Relaxed structures: Cmcm NbB(010) on I4/mcm Ir3Si(001)

5 cells of NbB(010) on 2 of Ir3Si(001), with [201] along [110]; the film is strained by +4.5% and +0.4% in the plane and −0.9% along its normal. The learned potential PET-MAD placed the film on the substrate, for up to three pairs of terminations. DFT then relaxed up to 6 Å on each side of the interface, with the rest of the substrate held and the rest of the film rigid, and the same atoms of each slab alone.

The interface (30 B, 36 Ir, 30 Nb and 12 Si atoms), relaxed in r2SCAN+rVV10:
108
Lattice="5.2276 5.2276 0 -5.2276 5.2276 0 0 0 38.4" pbc="T T F"
Si 0.001 2.61 7.63
Si -2.611 5.226 7.63
Si 2.617 5.226 7.63
Si 0.001 7.837 7.63
Ir -2.611 2.613 7.666
Ir -0.002 5.224 7.666
Ir -2.611 7.84 7.666
Ir -0.002 10.451 7.666
Ir -0.981 1.631 9.643
Ir 0.982 3.593 9.645
Ir -1.633 4.245 9.645
Ir 3.595 4.245 9.645
Ir -3.595 6.206 9.641
Ir 1.633 6.206 9.641
Ir -0.981 6.859 9.643
Ir 0.982 8.821 9.645
Si -0.002 2.611 11.618
Ir -5.225 5.228 11.617
Si -2.615 5.227 11.617
Ir 0.003 5.228 11.617
Si 2.612 5.227 11.617
Ir -2.613 7.838 11.617
Si -0.002 7.838 11.618
Ir 2.614 7.838 11.617
Ir 0.958 1.661 13.584
Ir -0.961 3.59 13.621
Ir -3.563 4.266 13.585
Ir 1.637 4.263 13.62
Ir -1.635 6.189 13.621
Ir 3.567 6.184 13.586
Ir 0.964 6.862 13.623
Ir -0.954 8.792 13.585
Ir -5.223 5.227 15.445
Ir -2.611 2.611 15.592
Ir 2.615 2.616 15.586
Si 0.179 2.775 15.59
Si -2.452 5.053 15.586
Si 2.45 5.396 15.586
Si -0.172 7.679 15.591
Ir -0.004 5.226 15.893
Ir -0.934 1.633 17.308
Ir 3.599 4.287 17.306
Ir -3.586 6.165 17.308
Ir 0.944 8.819 17.308
Ir 0.949 3.464 18.02
Ir -1.751 4.286 18.016
Ir 1.764 6.166 18.004
Ir -0.934 6.986 18.019
Nb -1.02 2.129 19.76
Nb 3.109 4.203 19.753
Nb 0.012 5.228 19.817
Nb -3.087 6.251 19.753
Nb 1.045 8.323 19.759
B 1.066 3.133 20.527
B -2.081 4.173 20.526
B 2.105 6.28 20.53
B -1.044 7.322 20.527
B -5.216 5.226 20.599
B -3.664 4.697 21.532
B 3.688 5.756 21.533
B -2.602 7.841 21.537
B -0.506 3.657 21.568
B 0.531 6.796 21.568
Nb 0.542 1.563 22.266
Nb -2.601 2.613 22.268
Nb 1.586 4.707 22.276
Nb -1.562 5.747 22.275
Nb -0.517 8.89 22.266
Nb -0.511 3.659 24.107
Nb -3.647 4.703 24.108
Nb 3.673 5.75 24.109
Nb 0.537 6.794 24.107
Nb -2.601 7.84 24.107
B 0.536 1.567 24.825
B -2.601 2.612 24.825
B 1.581 4.703 24.825
B -1.555 5.749 24.825
B -0.51 8.885 24.825
B -1.033 2.09 25.885
B 3.149 4.181 25.885
B 0.013 5.227 25.885
B -3.124 6.272 25.885
B 1.058 8.363 25.885
Nb 1.058 3.136 26.594
Nb -2.079 4.182 26.594
Nb -5.215 5.227 26.594
Nb 2.104 6.273 26.594
Nb -1.033 7.318 26.594
Nb -1.033 2.088 28.418
Nb 3.15 4.179 28.418
Nb 0.013 5.225 28.418
Nb -3.124 6.271 28.418
Nb 1.059 8.362 28.418
B 1.058 3.135 29.131
B -2.079 4.18 29.131
B -5.215 5.226 29.131
B 2.103 6.271 29.131
B -1.033 7.317 29.131
B -0.513 3.656 30.164
B -3.65 4.701 30.164
B 3.669 5.747 30.164
B 0.533 6.792 30.164
B -2.604 7.838 30.164
Nb 0.534 1.567 30.839
Nb -2.603 2.612 30.839
Nb 1.579 4.703 30.839
Nb -1.557 5.749 30.839
Nb -0.512 8.885 30.839

The strained slab of Cmcm NbB(010) alone (30 B and 30 Nb atoms), relaxed in r2SCAN+rVV10:
60
Lattice="5.2276 5.2276 0 -5.2276 5.2276 0 0 0 24" pbc="T T F"
Nb -1.017 2.085 6.47
Nb 3.165 4.176 6.47
Nb 0.028 5.221 6.47
Nb -3.108 6.267 6.47
Nb 1.074 8.358 6.47
B 1.074 3.13 7.19
B -2.063 4.176 7.19
B -5.199 5.221 7.19
B 2.119 6.267 7.19
B -1.017 7.312 7.19
B -0.494 3.653 8.169
B -3.63 4.698 8.169
B 3.688 5.744 8.169
B 0.552 6.79 8.169
B -2.585 7.835 8.169
Nb 0.552 1.562 8.901
Nb -2.585 2.607 8.901
Nb 1.597 4.698 8.901
Nb -1.539 5.744 8.901
Nb -0.494 8.88 8.901
Nb -0.494 3.653 10.763
Nb -3.63 4.699 10.763
Nb 3.688 5.744 10.763
Nb 0.552 6.79 10.763
Nb -2.585 7.835 10.763
B 0.552 1.562 11.472
B -2.585 2.607 11.472
B 1.597 4.698 11.472
B -1.539 5.744 11.472
B -0.494 8.88 11.472
B -1.017 2.085 12.532
B 3.165 4.176 12.532
B 0.029 5.222 12.532
B -3.108 6.267 12.532
B 1.074 8.358 12.532
Nb 1.074 3.131 13.241
Nb -2.062 4.177 13.241
Nb -5.199 5.222 13.241
Nb 2.12 6.268 13.241
Nb -1.017 7.314 13.241
Nb -1.016 2.084 15.065
Nb 3.166 4.175 15.065
Nb 0.029 5.22 15.065
Nb -3.107 6.266 15.065
Nb 1.075 8.357 15.065
B 1.074 3.13 15.779
B -2.063 4.175 15.779
B -5.199 5.221 15.779
B 2.119 6.266 15.779
B -1.017 7.312 15.779
B -0.497 3.651 16.811
B -3.633 4.696 16.811
B 3.685 5.742 16.811
B 0.549 6.788 16.811
B -2.588 7.833 16.811
Nb 0.55 1.562 17.486
Nb -2.586 2.607 17.486
Nb 1.596 4.698 17.486
Nb -1.541 5.744 17.486
Nb -0.495 8.88 17.486

The interface (30 B, 36 Ir, 30 Nb and 12 Si atoms), relaxed in r2SCAN+rVV10:
108
Lattice="5.2276 5.2276 0 -5.2276 5.2276 0 0 0 38.4" pbc="T T F"
Ir 0.954 1.657 7.613
Ir -0.947 3.552 7.626
Ir -3.561 4.271 7.622
Ir 1.667 4.271 7.622
Ir -1.659 6.169 7.619
Ir 3.569 6.169 7.619
Ir 0.954 6.884 7.613
Ir -0.947 8.78 7.626
Ir 0.001 5.223 9.54
Ir -2.614 7.838 9.54
Ir 2.613 7.838 9.54
Ir 0.001 10.45 9.54
Si 0.019 2.603 9.551
Si -2.609 5.229 9.552
Si 2.619 5.229 9.552
Si 0.019 7.83 9.551
Ir -0.979 1.636 11.502
Ir 0.979 3.594 11.507
Ir -1.635 4.247 11.505
Ir 3.593 4.247 11.505
Ir -3.594 6.206 11.505
Ir 1.634 6.206 11.505
Ir -0.979 6.863 11.502
Ir 0.979 8.821 11.507
Si -0.099 2.712 13.454
Ir 2.681 2.68 13.5
Ir -0.016 5.19 13.504
Ir 5.128 5.237 13.53
Si -2.565 5.306 13.453
Ir 2.637 7.815 13.527
Si -0.039 7.92 13.502
Si 2.665 5.32 13.553
Ir 0.982 1.684 15.31
Ir -3.597 4.259 15.376
Ir 0.994 6.883 15.43
Ir 1.664 4.284 15.472
Ir -1.638 6.212 15.459
Ir -0.954 3.575 15.573
Ir -0.935 8.841 15.582
Ir 3.601 6.203 15.855
Si -2.372 4.901 17.237
Si -0.199 7.493 17.395
Si 0.401 1.451 17.498
Ir -2.635 7.788 17.538
Ir 0.086 5.217 17.567
Si 2.497 4.985 17.659
Ir -1.431 2.81 18.219
Ir 0.675 9.504 18.211
Nb 0.709 3.878 19.736
Nb 1.665 7.014 19.67
Nb -2.468 5.113 19.778
Nb -1.429 8.158 19.785
Nb -0.478 0.794 19.855
B -1.475 2.948 20.497
B 0.709 9.188 20.491
B 1.661 1.855 20.645
B 2.751 4.993 20.604
B -0.4 6.055 20.6
B -3.02 3.438 21.474
B 1.151 5.513 21.503
B 0.112 2.377 21.569
B 4.28 4.484 21.601
B -1.975 6.605 21.585
Nb 2.197 3.436 22.28
Nb -0.929 4.488 22.252
Nb -4.067 5.526 22.283
Nb 3.224 6.584 22.267
Nb 0.124 7.612 22.263
Nb 0.11 2.399 24.111
Nb -3.022 3.443 24.1
Nb 4.295 4.485 24.115
Nb 1.162 5.539 24.11
Nb -1.973 6.576 24.114
B 2.203 3.442 24.826
B -0.933 4.487 24.826
B -4.07 5.533 24.826
B 3.249 6.579 24.826
B 0.112 7.624 24.826
B -0.411 0.829 25.886
B 0.635 3.965 25.886
B -2.502 5.011 25.886
B 1.68 7.102 25.886
B -1.457 8.148 25.886
Nb 1.68 1.875 26.595
Nb -1.456 2.921 26.595
Nb 2.726 5.012 26.595
Nb -0.411 6.057 26.595
Nb 0.635 9.194 26.595
Nb -0.411 0.827 28.419
Nb 0.635 3.964 28.419
Nb -2.502 5.009 28.419
Nb 1.681 7.1 28.419
Nb -1.456 8.146 28.419
B 1.68 1.873 29.133
B -1.457 2.919 29.133
B 2.725 5.01 29.133
B -0.411 6.056 29.133
B 0.634 9.192 29.133
B 0.109 2.395 30.166
B -3.027 3.44 30.166
B 4.291 4.486 30.166
B 1.155 5.531 30.166
B -1.982 6.577 30.166
Nb 2.202 3.442 30.84
Nb -0.935 4.488 30.84
Nb -4.072 5.533 30.84
Nb 3.247 6.579 30.84
Nb 0.11 7.624 30.84
